Relaxed structures from a DFT study of Ni(CH2CHCH2)Cp adsorbed on Ni/Si-terminated NiSi(010) (axes b < a < c)

They can include metastable forms and reference structures, such as a clean host or a free molecule. Learned potentials proposed many of the starting structures, and made any amorphous part.

A slab (C8H10Ni41Si40), relaxed in rev-vdW-DF2 with the first 32 atoms held:
99
Lattice="11.2008 0 0 -5.6004 10.3126 0 0 0 25" pbc="T T F"
Ni 1.742 0.04 6
Ni 7.342 0.04 6
Si -0.473 0.931 6
Si 5.128 0.931 6
Ni 1.058 2.618 6
Ni 6.659 2.618 6
Si 3.273 3.509 6
Si 8.873 3.509 6
Ni 1.742 5.196 6
Ni 7.343 5.196 6
Si -0.473 6.087 6
Si 5.128 6.087 6
Ni 1.058 7.774 6
Ni 6.659 7.774 6
Si -2.328 8.666 6
Si 3.273 8.666 6
Si 2.328 1.647 7.682
Si 7.928 1.647 7.682
Ni -1.058 2.538 7.682
Ni 4.542 2.538 7.682
Si 0.473 4.225 7.682
Si 6.073 4.225 7.682
Ni -1.742 5.117 7.682
Ni 3.858 5.117 7.682
Si -3.273 6.803 7.682
Si 2.328 6.803 7.682
Ni -1.058 7.695 7.682
Ni 4.542 7.695 7.682
Si 0.473 9.382 7.682
Si 6.073 9.382 7.682
Ni -1.742 10.273 7.682
Ni 3.858 10.273 7.682
Si -0.433 0.936 9.31
Ni 1.079 2.63 9.345
Ni 6.627 2.619 9.339
Si 8.827 3.519 9.31
Ni 1.767 5.196 9.336
Si -0.451 6.111 9.339
Si 5.147 6.09 9.345
Si 3.235 8.667 9.328
Ni 1.764 0.048 9.357
Ni 7.311 0.05 9.374
Si 5.091 0.926 9.394
Si 3.293 3.492 9.373
Ni 7.34 5.216 9.37
Ni 1.048 7.797 9.375
Ni 6.679 7.792 9.389
Si -2.305 8.692 9.374
Ni -1.074 2.549 10.912
Ni 3.852 10.292 10.933
Si 7.939 1.673 11.001
Si 0.466 4.222 10.99
Si 6.058 4.179 11.038
Ni -1.717 5.117 10.967
Ni 3.882 5.101 11.023
Si 2.363 6.778 11.018
Ni 4.522 7.693 10.979
Si 6.007 9.416 10.995
Si 2.327 1.625 11.056
Ni 4.523 2.508 11.115
Si -3.215 6.824 11.06
Ni -1.073 7.712 11.066
Si 0.442 9.408 11.092
Ni -1.719 10.28 11.172
Ni 7.392 0.107 12.539
Ni 0.991 2.649 12.534
Ni 7.381 5.203 12.516
Ni 1.1 7.788 12.533
Ni 6.63 7.845 12.484
Ni 1.603 0.087 12.567
Ni 6.738 2.658 12.584
Ni 1.741 5.208 12.557
Si -0.365 6.042 12.595
Si 5.251 6.074 12.61
Si 3.214 8.658 12.621
Si 10.657 0.948 12.661
Si 3.154 3.481 12.676
Si 8.904 3.482 12.652
Si -2.433 8.709 12.757
Si 5.224 0.945 12.854
H 2.491 0.802 14.119
H -0.633 8.325 14.482
C -1.703 8.593 14.53
H 6.539 3.48 14.713
H -2.2 7.725 15.007
C 2.939 0.636 15.118
Ni 4.851 1.125 15.111
H 7.741 1.125 15.358
C 6.176 2.752 15.444
C -1.903 9.797 15.411
C 6.837 1.521 15.815
H 2.429 1.197 15.906
C 5.05 2.931 16.29
H 4.353 3.764 16.259
H -1.766 9.576 16.477
C 6.108 0.952 16.882
C 4.999 1.813 17.168
H 6.331 0.011 17.378
H 4.234 1.63 17.92

A slab (C8H10Ni41Si40), relaxed in rev-vdW-DF2 with the first 32 atoms held:
99
Lattice="11.2008 0 0 -5.6004 10.3126 0 0 0 25" pbc="T T F"
Ni 1.742 0.04 6
Ni 7.342 0.04 6
Si -0.473 0.931 6
Si 5.128 0.931 6
Ni 1.058 2.618 6
Ni 6.659 2.618 6
Si 3.273 3.509 6
Si 8.873 3.509 6
Ni 1.742 5.196 6
Ni 7.343 5.196 6
Si -0.473 6.087 6
Si 5.128 6.087 6
Ni 1.058 7.774 6
Ni 6.659 7.774 6
Si -2.328 8.666 6
Si 3.273 8.666 6
Si 2.328 1.647 7.682
Si 7.928 1.647 7.682
Ni -1.058 2.538 7.682
Ni 4.542 2.538 7.682
Si 0.473 4.225 7.682
Si 6.073 4.225 7.682
Ni -1.742 5.117 7.682
Ni 3.858 5.117 7.682
Si -3.273 6.803 7.682
Si 2.328 6.803 7.682
Ni -1.058 7.695 7.682
Ni 4.542 7.695 7.682
Si 0.473 9.382 7.682
Si 6.073 9.382 7.682
Ni -1.742 10.273 7.682
Ni 3.858 10.273 7.682
Ni 7.375 0.032 9.346
Si 5.159 0.972 9.318
Ni 1.047 2.626 9.33
Si 8.853 3.528 9.331
Si -0.444 6.087 9.332
Si -2.389 8.659 9.31
Ni 1.724 0.048 9.364
Si -0.472 0.891 9.37
Ni 6.668 2.651 9.377
Si 3.276 3.538 9.355
Ni 1.757 5.213 9.365
Ni 7.327 5.219 9.366
Si 5.11 6.095 9.375
Ni 1.086 7.782 9.381
Ni 6.629 7.778 9.352
Si 3.31 8.66 9.38
Ni -1.104 7.699 10.92
Ni -1.756 10.308 10.903
Si 7.995 1.588 10.998
Si 2.327 1.689 11.003
Ni -1.048 2.524 10.959
Ni 4.514 2.568 11.034
Si 0.444 4.224 11.011
Ni -1.742 5.13 10.983
Si 0.397 9.411 10.952
Si 6.08 4.256 11.092
Ni 3.887 5.136 11.107
Si -3.287 6.826 11.07
Si 2.355 6.814 11.083
Ni 4.54 7.679 11.131
Si 6.122 9.307 11.101
Ni 3.917 10.212 11.142
Ni 1.821 0.114 12.539
Ni 7.264 0.055 12.501
Ni 6.671 2.571 12.474
Ni 0.944 7.843 12.458
Si 5.125 0.875 12.647
Ni 1.042 2.677 12.574
Si 8.812 3.415 12.595
Ni 1.681 5.239 12.562
Ni 7.428 5.222 12.625
Si -0.453 6.077 12.628
Si -2.236 8.72 12.649
Si -0.366 0.956 12.658
Si 3.146 3.506 12.662
Si 5.283 6.103 12.698
Ni 6.817 7.82 12.773
Si 3.134 8.627 12.771
H 6.045 9.005 14.03
H 5.663 3.505 14.542
C 3.407 8.312 14.651
Ni 5.752 6.322 14.897
H 2.654 7.542 14.898
C 5.987 8.342 14.928
H 3.004 9.246 15.1
H 8.119 4.508 15.15
C 5.876 4.276 15.283
C 4.69 8.001 15.36
C 7.176 4.803 15.603
H -4.422 8.548 15.653
H 3.862 4.62 16.216
C 4.926 4.845 16.187
H 4.548 7.91 16.442
C 7.012 5.71 16.678
C 5.642 5.711 17.059
H -3.398 6.299 17.138
H 5.209 6.304 17.862

A slab (C8H10Ni41Si40), relaxed in rev-vdW-DF2 with the first 32 atoms held:
99
Lattice="11.2008 0 0 -5.6004 10.3126 0 0 0 25" pbc="T T F"
Ni 1.742 0.04 6
Ni 7.342 0.04 6
Si -0.473 0.931 6
Si 5.128 0.931 6
Ni 1.058 2.618 6
Ni 6.659 2.618 6
Si 3.273 3.509 6
Si 8.873 3.509 6
Ni 1.742 5.196 6
Ni 7.343 5.196 6
Si -0.473 6.087 6
Si 5.128 6.087 6
Ni 1.058 7.774 6
Ni 6.659 7.774 6
Si -2.328 8.666 6
Si 3.273 8.666 6
Si 2.328 1.647 7.682
Si 7.928 1.647 7.682
Ni -1.058 2.538 7.682
Ni 4.542 2.538 7.682
Si 0.473 4.225 7.682
Si 6.073 4.225 7.682
Ni -1.742 5.117 7.682
Ni 3.858 5.117 7.682
Si -3.273 6.803 7.682
Si 2.328 6.803 7.682
Ni -1.058 7.695 7.682
Ni 4.542 7.695 7.682
Si 0.473 9.382 7.682
Si 6.073 9.382 7.682
Ni -1.742 10.273 7.682
Ni 3.858 10.273 7.682
Si 5.175 0.921 9.325
Si 3.244 3.533 9.319
Ni 7.355 5.199 9.331
Si -0.448 6.114 9.325
Si 5.135 6.119 9.348
Ni 1.069 7.8 9.35
Si -2.339 8.671 9.349
Ni 1.719 0.042 9.392
Ni 7.364 0.042 9.367
Si -0.503 0.93 9.381
Ni 1.035 2.617 9.35
Ni 6.678 2.625 9.363
Si 8.876 3.477 9.365
Ni 1.738 5.224 9.365
Ni 6.65 7.796 9.362
Si 3.286 8.674 9.371
Ni 4.556 2.563 10.929
Ni -1.739 5.115 10.949
Si 2.396 1.675 10.979
Si 0.441 4.185 11.005
Si 6.064 4.255 11.003
Ni 3.868 5.141 10.989
Si -3.251 6.793 11.006
Ni -1.063 7.689 11.018
Ni -1.705 10.28 10.972
Si 7.912 1.611 11.096
Ni -1.091 2.509 11.12
Si 2.305 6.832 11.082
Ni 4.499 7.705 11.096
Si 0.478 9.361 11.068
Si 6.023 9.387 11.075
Ni 3.865 10.27 11.124
Ni 1.785 0.111 12.478
Ni 1.153 2.661 12.522
Ni 1.749 5.169 12.519
Ni 6.682 7.789 12.538
Si 5.124 0.989 12.636
Ni 6.619 2.7 12.567
Si 8.774 3.553 12.646
Ni 7.331 5.252 12.569
Si -0.397 5.982 12.601
Si 5.199 6.049 12.648
Si -2.416 8.658 12.615
Ni 7.243 0.096 12.663
Si 3.297 3.479 12.669
Ni 1.009 7.787 12.675
Si 3.114 8.678 12.692
Si -0.365 0.96 12.77
H 5.352 8.652 14.193
H 9.252 1.646 14.545
H -0.078 8.058 14.458
C 10.174 1.034 14.572
Ni 2.776 8.915 14.917
H -0.278 1.67 15.091
C 4.775 8.826 15.11
C 0.735 8.274 15.163
C 4.35 10.129 15.414
H 5.99 0.15 15.57
H 1.63 6.25 15.565
C 1.556 7.302 15.83
C 0.918 9.544 15.809
H 4.965 8.093 15.898
H 9.778 0.048 16.47
C 2.228 7.965 16.877
C 1.835 9.341 16.867
H 2.946 7.515 17.56
H 2.176 10.104 17.562

A slab (C8H10Ni41Si40), relaxed in rev-vdW-DF2 with the first 32 atoms held:
99
Lattice="11.2008 0 0 -5.6004 10.3126 0 0 0 25" pbc="T T F"
Ni 1.742 0.04 6
Ni 7.342 0.04 6
Si -0.473 0.931 6
Si 5.128 0.931 6
Ni 1.058 2.618 6
Ni 6.659 2.618 6
Si 3.273 3.509 6
Si 8.873 3.509 6
Ni 1.742 5.196 6
Ni 7.343 5.196 6
Si -0.473 6.087 6
Si 5.128 6.087 6
Ni 1.058 7.774 6
Ni 6.659 7.774 6
Si -2.328 8.666 6
Si 3.273 8.666 6
Si 2.328 1.647 7.682
Si 7.928 1.647 7.682
Ni -1.058 2.538 7.682
Ni 4.542 2.538 7.682
Si 0.473 4.225 7.682
Si 6.073 4.225 7.682
Ni -1.742 5.117 7.682
Ni 3.858 5.117 7.682
Si -3.273 6.803 7.682
Si 2.328 6.803 7.682
Ni -1.058 7.695 7.682
Ni 4.542 7.695 7.682
Si 0.473 9.382 7.682
Si 6.073 9.382 7.682
Ni -1.742 10.273 7.682
Ni 3.858 10.273 7.682
Si -0.433 0.936 9.309
Ni 1.079 2.629 9.346
Ni 6.627 2.619 9.338
Si 8.827 3.519 9.309
Ni 1.767 5.196 9.336
Si -0.451 6.111 9.339
Si 5.148 6.089 9.345
Si 3.234 8.667 9.328
Ni 1.765 0.047 9.356
Ni 7.311 0.05 9.375
Si 5.091 0.927 9.394
Si 3.294 3.491 9.373
Ni 7.339 5.216 9.371
Ni 1.048 7.797 9.375
Ni 6.679 7.791 9.39
Si -2.304 8.692 9.374
Ni -1.074 2.549 10.91
Ni 3.851 10.292 10.931
Si 7.939 1.674 11.001
Si 0.466 4.222 10.99
Si 6.059 4.176 11.039
Ni -1.716 5.118 10.968
Ni 3.882 5.1 11.022
Si 2.364 6.777 11.017
Ni 4.522 7.693 10.978
Si 6.006 9.417 10.995
Si 2.326 1.623 11.057
Ni 4.523 2.507 11.116
Si -3.216 6.825 11.061
Ni -1.073 7.712 11.067
Si 0.442 9.406 11.092
Ni -1.719 10.278 11.172
Ni 7.394 0.106 12.537
Ni 0.989 2.648 12.533
Ni 7.381 5.202 12.516
Ni 1.102 7.788 12.532
Ni 6.627 7.845 12.485
Ni 1.6 0.086 12.569
Ni 6.741 2.657 12.59
Ni 1.741 5.207 12.556
Si -0.364 6.042 12.595
Si 5.251 6.072 12.609
Si 3.216 8.658 12.622
Si 10.653 0.948 12.661
Si 3.154 3.48 12.676
Si 8.907 3.482 12.65
Si -2.435 8.708 12.757
Si 5.225 0.943 12.854
H 2.496 0.813 14.108
H -0.644 8.319 14.492
C -1.713 8.592 14.534
H 6.602 3.427 14.703
H -2.219 7.729 15.01
C 2.934 0.641 15.11
Ni 4.848 1.122 15.111
H 7.732 1.053 15.406
C 6.207 2.718 15.438
C -1.914 9.8 15.41
C 6.831 1.479 15.841
H 2.422 1.204 15.895
H 4.397 3.791 16.206
C 5.071 2.941 16.262
H -1.786 9.582 16.477
C 6.072 0.948 16.906
C 4.98 1.841 17.159
H 6.263 0.011 17.422
H 4.2 1.69 17.903

A slab (C8H10Ni41Si40), relaxed in rev-vdW-DF2 with the first 32 atoms held:
99
Lattice="11.2008 0 0 -5.6004 10.3126 0 0 0 25" pbc="T T F"
Ni 1.742 0.04 6
Ni 7.342 0.04 6
Si -0.473 0.931 6
Si 5.128 0.931 6
Ni 1.058 2.618 6
Ni 6.659 2.618 6
Si 3.273 3.509 6
Si 8.873 3.509 6
Ni 1.742 5.196 6
Ni 7.343 5.196 6
Si -0.473 6.087 6
Si 5.128 6.087 6
Ni 1.058 7.774 6
Ni 6.659 7.774 6
Si -2.328 8.666 6
Si 3.273 8.666 6
Si 2.328 1.647 7.682
Si 7.928 1.647 7.682
Ni -1.058 2.538 7.682
Ni 4.542 2.538 7.682
Si 0.473 4.225 7.682
Si 6.073 4.225 7.682
Ni -1.742 5.117 7.682
Ni 3.858 5.117 7.682
Si -3.273 6.803 7.682
Si 2.328 6.803 7.682
Ni -1.058 7.695 7.682
Ni 4.542 7.695 7.682
Si 0.473 9.382 7.682
Si 6.073 9.382 7.682
Ni -1.742 10.273 7.682
Ni 3.858 10.273 7.682
Si -0.405 0.923 9.306
Ni 6.627 2.615 9.344
Si 8.841 3.551 9.314
Ni 1.756 5.2 9.33
Si 5.152 6.109 9.329
Si 3.247 8.663 9.333
Ni 1.775 0.04 9.352
Ni 7.317 0.043 9.381
Si 5.091 0.929 9.38
Ni 1.081 2.631 9.36
Si 3.277 3.468 9.372
Ni 7.334 5.228 9.38
Si -0.477 6.12 9.357
Ni 1.045 7.794 9.366
Ni 6.678 7.802 9.367
Si -2.306 8.67 9.377
Ni -1.046 2.57 10.889
Ni 3.905 10.281 10.915
Si 8.001 1.677 10.951
Si 6.008 4.16 11
Si 0.464 4.271 10.996
Ni 3.849 5.105 10.953
Ni -1.718 5.15 11.034
Si 2.356 6.802 11.012
Ni 4.544 7.706 10.986
Si 2.275 1.573 11.101
Si -3.285 6.837 11.1
Ni -1.091 7.716 11.114
Si 0.448 9.389 11.083
Si 6.085 9.408 11.072
Ni -1.74 10.259 11.129
Ni 4.484 2.471 11.151
Ni 7.464 0.105 12.456
Ni 6.741 2.631 12.507
Ni 0.973 2.7 12.532
Ni 7.333 5.143 12.476
Ni 1.75 5.251 12.569
Si 5.194 5.992 12.578
Ni 1.119 7.814 12.563
Ni 6.565 7.807 12.637
Si 3.253 8.65 12.633
Si 10.616 1.002 12.652
Si 8.884 3.443 12.65
Si 3.164 3.537 12.661
Si -0.355 6.085 12.667
Si -2.497 8.688 12.699
Ni 1.568 0.097 12.777
Si 5.272 0.887 12.767
H 2.379 1.307 14.01
C 4.996 0.54 14.64
H -2.863 6.11 14.627
C 2.419 0.651 14.912
Ni -3.014 8.938 14.891
H 0.119 10.049 14.868
H 5.438 1.448 15.105
H 5.829 7.077 15.055
C 3.704 0.27 15.348
C -3.136 6.897 15.33
C 6.738 7.413 15.545
H 1.633 0.885 15.635
C -2.261 7.51 16.277
H 3.842 0.176 16.43
H -1.198 7.307 16.385
C -4.387 8.361 16.596
H 5.985 8.952 16.977
C -3.047 8.397 17.067
H -2.679 9.027 17.874
